Relaxed surfaces of Ti2CuAuSi2 (Pmc21)

Miller indices refer to the conventional cell with roughly a = 3.8 Å, b = 7.3 Å, c = 6.3 Å. A slab's termination, or an adsorbate's site, needn't be the most stable one. Unless it was free, the lattice is the bulk crystal's, which may come from another functional.

A (102) slab (10 Au, 10 Cu, 20 Si and 20 Ti atoms), relaxed in r2SCAN with the first 20 atoms held:
60
Lattice="7.3434 0 0 0 9.8627 0 0 0 25.7326" pbc="T T F"
Ti 4.253 2.99 10.945
Ti 3.091 7.921 10.945
Si 4.708 0.393 11.102
Si 2.635 5.324 11.102
Si 0.831 1.937 12.204
Si 6.513 6.868 12.204
Ti 6.83 4.259 12.375
Ti 0.514 9.19 12.375
Cu 5.974 1.495 12.732
Cu 1.37 6.426 12.732
Au 2.347 3.726 13.012
Au 4.996 8.657 13.012
Ti 3.091 0.96 13.372
Ti 4.253 5.891 13.372
Si 4.708 3.294 13.529
Si 2.635 8.225 13.529
Si 0.831 4.838 14.631
Si 6.513 9.77 14.631
Ti 0.514 2.229 14.802
Ti 6.83 7.16 14.802
Si 6.44 0.942 7.378
Si 0.903 5.873 7.378
Ti 0.404 3.334 7.699
Ti 6.939 8.266 7.699
Cu 1.352 0.534 7.957
Au 5.017 2.924 8.036
Cu 5.992 5.466 7.957
Au 2.326 7.856 8.036
Ti 4.251 0.089 8.537
Si 2.671 2.405 8.478
Ti 3.093 5.02 8.537
Si 4.672 7.337 8.478
Si 6.5 3.932 9.817
Si 0.843 8.863 9.817
Ti 6.852 1.353 9.996
Ti 0.491 6.284 9.996
Cu 1.429 3.472 10.308
Cu 5.914 8.403 10.308
Au 2.344 0.859 10.568
Au 4.999 5.79 10.568
Cu 5.973 4.382 15.156
Cu 1.37 9.313 15.156
Au 5.075 1.756 15.444
Au 2.268 6.687 15.444
Ti 3.109 3.865 15.765
Ti 4.235 8.797 15.765
Si 2.647 1.257 15.934
Si 4.696 6.188 15.934
Ti 6.799 0.093 17.204
Ti 0.545 5.024 17.204
Si 6.514 2.695 17.375
Si 0.83 7.626 17.375
Cu 1.439 2.345 17.598
Cu 5.905 7.276 17.598
Au 5.124 4.643 17.891
Au 2.219 9.575 17.891
Ti 4.1 1.825 18.056
Ti 3.243 6.756 18.056
Si 2.699 4.175 18.394
Si 4.644 9.107 18.394

A (010) slab (4 Au, 4 Cu, 8 Si and 8 Ti atoms), relaxed in r2SCAN:
24
Lattice="3.7826 0 0 0 6.3279 0 0 0 28.2252" pbc="T T F"
Ti 0 6.175 7.481
Si 1.891 1.631 7.635
Au 1.891 4.141 7.959
Cu 0 2.217 8.996
Si 0 4.653 9.629
Ti 1.891 0.176 9.869
Ti 1.891 3.321 10.93
Si 0 1.511 11.239
Cu 0 5.376 11.836
Au 1.891 0.959 12.765
Si 1.891 4.799 13.099
Ti 0 3.011 13.515
Ti 0 6.175 14.71
Si 1.891 1.635 15.126
Au 1.891 4.123 15.46
Cu 0 2.212 16.389
Si 0 4.675 16.987
Ti 1.891 0.157 17.295
Ti 1.891 3.34 18.356
Si 0 1.489 18.596
Cu 0 5.381 19.229
Au 1.891 0.977 20.266
Si 1.891 4.795 20.59
Ti 0 3.011 20.744

A (121) slab (10 Au, 10 Cu, 20 Si and 20 Ti atoms), relaxed in r2SCAN with the first 18 atoms held:
60
Lattice="7.3722 0 0 -3.4907 9.8026 0 0 0 25.7457" pbc="T T F"
Si 1.29 0.111 10.975
Au -0.908 5.562 11.099
Si 0.516 7.594 11.09
Si 5.101 1.414 12.226
Cu 3.823 5.881 12.214
Si 2.386 4.042 12.383
Ti -0.118 3.233 12.611
Ti -1.621 7.988 12.675
Cu 1.107 9.008 12.813
Au 7.239 0.351 12.993
Ti 2.597 1.287 13.057
Ti 1.095 6.142 13.21
Si 3.231 7.763 13.407
Au 4.524 3.411 13.531
Si -1.425 5.443 13.523
Cu 1.882 3.73 14.647
Si -0.33 9.066 14.658
Si 0.445 1.891 14.815
Si -1.316 8.206 7.441
Si 1.627 5.591 7.46
Cu 3.685 0.223 7.601
Cu 0.937 3.399 7.927
Ti 3.712 7.42 7.928
Ti 5.596 2.438 8.042
Au 3.881 4.611 7.952
Ti -0.899 5.565 8.226
Si 3.026 2.309 8.297
Ti 1.049 0.558 8.45
Si 2.466 9.723 8.425
Au 0.954 7.7 8.567
Si -0.322 3.521 9.832
Cu -1.588 7.985 9.809
Si 4.31 6.104 9.966
Ti 3.803 0.343 10.227
Ti 1.812 5.383 10.171
Cu 6.492 1.267 10.354
Au 1.858 2.501 10.545
Ti 4.519 3.393 10.552
Ti 3.027 8.276 10.745
Ti 5.317 1.098 15.084
Ti 3.844 5.892 15.16
Cu -0.858 6.857 15.252
Au 1.838 8.061 15.429
Ti -2.8 8.92 15.502
Ti -0.818 3.996 15.629
Si 1.265 5.631 15.834
Si 4.005 3.364 15.937
Au 2.549 1.296 15.986
Cu -0.023 1.639 17.146
Si -2.139 6.907 17.262
Ti -0.116 8.77 17.401
Si 2.34 9.523 17.432
Ti 1.873 3.736 17.484
Cu 4.54 4.736 17.71
Ti 2.686 6.831 17.766
Ti 4.663 1.974 17.915
Au 0.077 6.004 18.022
Si -0.713 3.618 18.267
Au -2.751 9.104 18.278
Si 2.283 1.211 18.515

A (130) slab (12 Au, 12 Cu, 24 Si and 24 Ti atoms), relaxed in r2SCAN:
72
Lattice="6.3279 0 0 0 13.5165 0 0 0 25.9506" pbc="T T F"
Si 1.512 6.712 7.391
Ti 2.91 11.165 7.603
Si 1.615 13.489 7.553
Ti 6.317 4.584 7.717
Au 0.955 9.131 7.67
Au 4.12 0.155 7.81
Si 4.825 9.46 7.81
Cu 2.304 2.204 7.873
Si 4.643 2.697 7.982
Cu 5.437 7.138 7.988
Ti 3.302 4.953 8.34
Ti 6.226 11.786 8.368
Ti 3.08 8.02 9.177
Ti 0.139 1.248 9.336
Si 1.478 3.591 9.519
Si 1.652 10.434 9.749
Au 1.026 6.09 9.822
Cu 2.178 12.742 9.799
Cu 5.282 3.819 10.031
Si 4.845 6.148 9.987
Au 4.182 10.605 10.006
Si 4.665 13.068 10.169
Ti 3.32 1.832 10.355
Ti 6.196 8.639 10.407
Ti 3.026 4.835 11.436
Ti 0.143 11.636 11.522
Si 1.491 0.434 11.619
Au 0.962 2.843 11.828
Si 1.66 7.316 11.82
Cu 2.222 9.573 11.833
Cu 5.383 0.73 12.049
Au 4.141 7.449 11.995
Si 4.804 3.012 12.153
Si 4.685 9.865 12.303
Ti 3.323 12.201 12.349
Ti 6.192 5.487 12.433
Ti 3.028 1.679 13.517
Ti 0.159 8.481 13.602
Si 1.521 10.817 13.647
Si 1.64 4.153 13.798
Cu 2.22 6.435 13.902
Au 0.977 13.233 13.956
Au 4.126 4.323 14.122
Cu 5.386 11.109 14.118
Si 4.824 13.366 14.131
Si 4.655 6.731 14.332
Ti 3.307 9.045 14.429
Ti 6.19 2.33 14.514
Ti 3.032 12.043 15.543
Ti 0.156 5.333 15.595
Si 1.501 7.614 15.781
Cu 2.118 3.347 15.92
Au 1.018 10.077 15.944
Si 1.681 1.017 15.964
Au 4.19 1.075 16.129
Cu 5.342 7.94 16.152
Si 4.816 10.247 16.201
Si 4.642 3.574 16.431
Ti 3.303 5.917 16.614
Ti 6.244 12.662 16.774
Ti 0.138 2.212 17.61
Ti 3.062 8.896 17.583
Cu 2.274 0.027 17.963
Si 1.479 4.469 17.968
Cu 5.468 4.961 18.077
Au 0.956 7.01 18.14
Si 1.661 11.222 18.141
Ti 3.153 2.581 18.234
Ti 6.074 9.517 18.347
Au 4.119 11.551 18.28
Si 4.779 7.193 18.398
Si 4.676 0.453 18.56

A (102) slab (8 Au, 8 Cu, 16 Si and 16 Ti atoms), relaxed in RPBE with the first 24 atoms held:
48
Lattice="7.4652 0 0 0 9.986 0 0 0 23.399" pbc="T T F"
Si 6.624 4.009 9.807
Si 0.841 9.002 9.807
Ti 6.933 1.37 9.979
Ti 0.533 6.363 9.979
Cu 1.396 3.567 10.336
Cu 6.069 8.56 10.336
Au 2.381 0.837 10.616
Au 5.084 5.83 10.616
Ti 4.329 3.03 10.978
Ti 3.136 8.023 10.978
Si 4.773 0.403 11.134
Si 2.692 5.396 11.134
Si 0.841 1.953 12.265
Si 6.624 6.946 12.265
Ti 6.933 4.306 12.436
Ti 0.533 9.299 12.436
Cu 6.069 1.511 12.793
Cu 1.396 6.504 12.793
Au 2.381 3.773 13.073
Au 5.084 8.766 13.073
Ti 3.136 0.974 13.435
Ti 4.329 5.967 13.435
Si 4.773 3.339 13.592
Si 2.692 8.332 13.592
Si 6.547 0.971 7.342
Si 0.918 5.964 7.342
Ti 0.419 3.395 7.69
Ti 7.046 8.388 7.69
Cu 1.385 0.574 7.911
Cu 6.08 5.567 7.911
Au 5.093 2.978 8.013
Au 2.372 7.971 8.013
Ti 4.344 0.114 8.543
Si 2.714 2.462 8.506
Ti 3.122 5.107 8.543
Si 4.751 7.455 8.506
Ti 0.573 2.139 14.855
Ti 6.892 7.132 14.855
Si 0.863 4.778 14.986
Si 6.602 9.771 14.986
Cu 6.018 4.423 15.292
Cu 1.447 9.416 15.292
Au 5.209 1.752 15.586
Au 2.256 6.745 15.586
Ti 3.297 3.897 15.73
Ti 4.168 8.89 15.73
Si 2.744 1.294 16.083
Si 4.721 6.287 16.083

A (102) slab (8 Au, 8 Cu, 16 Si and 16 Ti atoms), relaxed in RPBE with the first 24 atoms held:
48
Lattice="7.4652 0 0 0 9.986 0 0 0 23.399" pbc="T T F"
Si 6.547 0.971 6.092
Si 0.918 5.964 6.092
Ti 0.419 3.395 6.44
Ti 7.046 8.388 6.44
Cu 1.385 0.574 6.661
Cu 6.08 5.567 6.661
Au 5.093 2.978 6.763
Au 2.372 7.971 6.763
Ti 4.344 0.114 7.293
Si 2.714 2.462 7.256
Ti 3.122 5.107 7.293
Si 4.751 7.455 7.256
Si 6.624 4.009 8.557
Si 0.841 9.002 8.557
Ti 6.933 1.37 8.729
Ti 0.533 6.363 8.729
Cu 1.396 3.567 9.086
Cu 6.069 8.56 9.086
Au 2.381 0.837 9.366
Au 5.084 5.83 9.366
Ti 4.329 3.03 9.728
Ti 3.136 8.023 9.728
Si 4.773 0.403 9.884
Si 2.692 5.396 9.884
Si 0.829 1.96 11.001
Si 6.636 6.953 11.001
Ti 6.923 4.316 11.207
Ti 0.542 9.309 11.207
Cu 6.063 1.499 11.547
Cu 1.403 6.492 11.547
Au 2.296 3.833 11.814
Au 5.17 8.826 11.814
Ti 3.153 0.986 12.142
Ti 4.312 5.979 12.142
Si 4.756 3.332 12.329
Si 2.71 8.325 12.329
Ti 0.571 2.137 13.602
Ti 6.894 7.13 13.602
Si 0.844 4.774 13.782
Si 6.622 9.767 13.782
Cu 6 4.426 14.026
Cu 1.465 9.419 14.026
Au 5.215 1.748 14.333
Au 2.25 6.741 14.333
Ti 3.288 3.889 14.452
Ti 4.178 8.882 14.452
Si 2.751 1.296 14.805
Si 4.714 6.289 14.805

A (102) slab (8 Au, 8 Cu, 16 Si and 16 Ti atoms), relaxed in RPBE with the first 24 atoms held:
48
Lattice="7.4652 0 0 0 9.986 0 0 0 23.399" pbc="T T F"
Si 2.744 1.294 6.066
Si 4.721 6.287 6.066
Ti 3.297 3.897 6.419
Ti 4.168 8.89 6.419
Au 5.209 1.752 6.563
Au 2.256 6.745 6.563
Cu 6.018 4.423 6.857
Cu 1.447 9.416 6.857
Si 0.863 4.778 7.163
Si 6.602 9.771 7.163
Ti 0.573 2.139 7.294
Ti 6.892 7.132 7.294
Si 4.773 3.339 8.557
Si 2.692 8.332 8.557
Ti 3.136 0.974 8.714
Ti 4.329 5.967 8.714
Au 2.381 3.773 9.076
Au 5.084 8.766 9.076
Cu 6.069 1.511 9.356
Cu 1.396 6.504 9.356
Ti 6.933 4.306 9.713
Ti 0.533 9.299 9.713
Si 0.841 1.953 9.884
Si 6.624 6.946 9.884
Si 4.769 0.383 11.012
Si 2.696 5.376 11.012
Ti 4.325 3.01 11.194
Ti 3.14 8.003 11.194
Au 2.376 0.863 11.55
Au 5.089 5.856 11.55
Cu 1.454 3.5 11.805
Cu 6.011 8.493 11.805
Ti 6.956 1.337 12.12
Ti 0.509 6.33 12.12
Si 6.607 3.96 12.3
Si 0.859 8.953 12.3
Ti 4.338 0.08 13.603
Ti 3.127 5.073 13.603
Si 2.725 2.43 13.68
Si 4.741 7.423 13.68
Au 5.103 2.946 14.13
Au 2.362 7.939 14.13
Cu 1.386 0.534 14.222
Cu 6.08 5.527 14.222
Ti 0.417 3.367 14.426
Ti 7.049 8.36 14.426
Si 6.553 0.937 14.771
Si 0.912 5.93 14.771

A (102) slab with H added as an adsorbate (8 Au, 8 Cu, 1 H, 16 Si and 16 Ti atoms), relaxed in RPBE with the first 24 atoms held:
49
Lattice="7.4652 0 0 0 9.986 0 0 0 23.399" pbc="T T F"
Si 2.744 1.294 6.066
Si 4.721 6.287 6.066
Ti 3.297 3.897 6.419
Ti 4.168 8.89 6.419
Au 5.209 1.752 6.563
Au 2.256 6.745 6.563
Cu 6.018 4.423 6.857
Cu 1.447 9.416 6.857
Si 0.863 4.778 7.163
Si 6.602 9.771 7.163
Ti 0.573 2.139 7.294
Ti 6.892 7.132 7.294
Si 4.773 3.339 8.557
Si 2.692 8.332 8.557
Ti 3.136 0.974 8.714
Ti 4.329 5.967 8.714
Au 2.381 3.773 9.076
Au 5.084 8.766 9.076
Cu 6.069 1.511 9.356
Cu 1.396 6.504 9.356
Ti 6.933 4.306 9.713
Ti 0.533 9.299 9.713
Si 0.841 1.953 9.884
Si 6.624 6.946 9.884
Si 4.771 0.388 11.006
Si 2.693 5.383 11.016
Ti 4.337 3.012 11.198
Ti 3.145 8.002 11.195
Au 2.378 0.857 11.538
Au 5.086 5.848 11.559
Cu 1.46 3.506 11.794
Cu 6.02 8.503 11.787
Ti 6.939 1.351 12.141
Ti 0.49 6.316 12.144
Si 6.618 3.963 12.295
Si 0.861 8.95 12.295
Ti 4.359 0.096 13.593
Si 2.732 2.414 13.643
Ti 3.112 5.083 13.611
Si 4.739 7.461 13.64
Au 2.361 7.948 14.128
Cu 1.391 0.539 14.216
Au 5.115 2.87 14.189
Cu 6.066 5.572 14.261
Ti 0.477 3.394 14.402
Ti 7.04 8.393 14.416
Si 6.581 0.927 14.817
Si 0.925 5.947 14.798
H 4.766 4.593 14.869

A (102) slab with H added as an adsorbate (8 Au, 8 Cu, 1 H, 16 Si and 16 Ti atoms), relaxed in RPBE with the first 24 atoms held:
49
Lattice="7.4652 0 0 0 9.986 0 0 0 23.399" pbc="T T F"
Si 6.547 0.971 6.092
Si 0.918 5.964 6.092
Ti 0.419 3.395 6.44
Ti 7.046 8.388 6.44
Cu 1.385 0.574 6.661
Cu 6.08 5.567 6.661
Au 5.093 2.978 6.763
Au 2.372 7.971 6.763
Ti 4.344 0.114 7.293
Si 2.714 2.462 7.256
Ti 3.122 5.107 7.293
Si 4.751 7.455 7.256
Si 6.624 4.009 8.557
Si 0.841 9.002 8.557
Ti 6.933 1.37 8.729
Ti 0.533 6.363 8.729
Cu 1.396 3.567 9.086
Cu 6.069 8.56 9.086
Au 2.381 0.837 9.366
Au 5.084 5.83 9.366
Ti 4.329 3.03 9.728
Ti 3.136 8.023 9.728
Si 4.773 0.403 9.884
Si 2.692 5.396 9.884
Si 0.827 1.95 11.01
Si 6.641 6.944 10.998
Ti 6.914 4.309 11.221
Ti 0.541 9.307 11.21
Cu 1.407 6.492 11.547
Cu 6.063 1.491 11.57
Au 2.301 3.815 11.789
Au 5.163 8.806 11.796
Ti 3.183 0.996 12.163
Ti 4.325 5.958 12.163
Si 4.744 3.318 12.327
Si 2.709 8.331 12.33
Ti 0.586 2.166 13.615
Ti 6.892 7.128 13.596
Si 0.859 4.824 13.71
Si 6.631 9.762 13.731
Cu 1.476 9.427 14.036
Cu 6.026 4.4 14.071
Au 2.261 6.764 14.349
Au 5.176 1.683 14.429
Ti 3.242 3.891 14.426
Ti 4.197 8.866 14.439
Si 2.722 1.306 14.842
Si 4.72 6.282 14.819
H 6.506 2.866 14.903

A (102) slab with H added as an adsorbate (8 Au, 8 Cu, 1 H, 16 Si and 16 Ti atoms), relaxed in RPBE with the first 24 atoms held:
49
Lattice="7.4652 0 0 0 9.986 0 0 0 23.399" pbc="T T F"
Si 6.547 0.971 6.092
Si 0.918 5.964 6.092
Ti 0.419 3.395 6.44
Ti 7.046 8.388 6.44
Cu 1.385 0.574 6.661
Cu 6.08 5.567 6.661
Au 5.093 2.978 6.763
Au 2.372 7.971 6.763
Ti 4.344 0.114 7.293
Si 2.714 2.462 7.256
Ti 3.122 5.107 7.293
Si 4.751 7.455 7.256
Si 6.624 4.009 8.557
Si 0.841 9.002 8.557
Ti 6.933 1.37 8.729
Ti 0.533 6.363 8.729
Cu 1.396 3.567 9.086
Cu 6.069 8.56 9.086
Au 2.381 0.837 9.366
Au 5.084 5.83 9.366
Ti 4.329 3.03 9.728
Ti 3.136 8.023 9.728
Si 4.773 0.403 9.884
Si 2.692 5.396 9.884
Si 0.836 1.957 11.01
Si 6.63 6.955 11.002
Ti 6.934 4.312 11.202
Ti 0.532 9.3 11.182
Cu 6.062 1.506 11.54
Cu 1.397 6.487 11.543
Au 2.31 3.827 11.815
Au 5.162 8.835 11.83
Ti 4.312 5.986 12.146
Ti 3.16 0.977 12.182
Si 4.759 3.356 12.313
Si 2.709 8.318 12.319
Ti 0.587 2.141 13.618
Ti 6.897 7.139 13.601
Si 0.858 4.788 13.767
Si 6.592 9.783 13.799
Cu 1.412 9.437 13.919
Cu 6.018 4.454 14.012
Au 5.251 1.811 14.294
Au 2.25 6.764 14.333
Ti 3.31 3.927 14.464
Ti 4.159 8.919 14.49
Si 2.794 1.311 14.813
Si 4.715 6.307 14.806
H 3.189 0.097 15.812
